Relaxed crystal structures

AcVO4 (P21/c), relaxed in r2SCAN+U:
{"group": "P2_1/n", "cell": {"a": 7.208, "b": 7.471, "c": 6.875, "beta": 104.47}, "sites": [["Ac", "4e", 0.2786, 0.158, 0.1025], ["V", "4e", 0.3033, 0.1656, 0.613], ["O", "4e", 0.2461, 1.0013, 0.4334], ["O", "4e", 0.3851, 0.3386, 0.4918], ["O", "4e", 0.481, 0.1077, 0.8166], ["O", "4e", 0.1234, 0.2219, 0.7214]]}

AcVO3 (Imma), relaxed in r2SCAN+U:
{"group": "Imma", "cell": {"a": 5.557, "b": 8.035, "c": 5.662}, "sites": [["Ac", "4e", 0, 0.25, 0.5], ["V", "4a", 0, 0, 0], ["O", "4e", 0, 0.25, 0.0525], ["O", "8g", 0.25, 0.5291, 0.25]]}
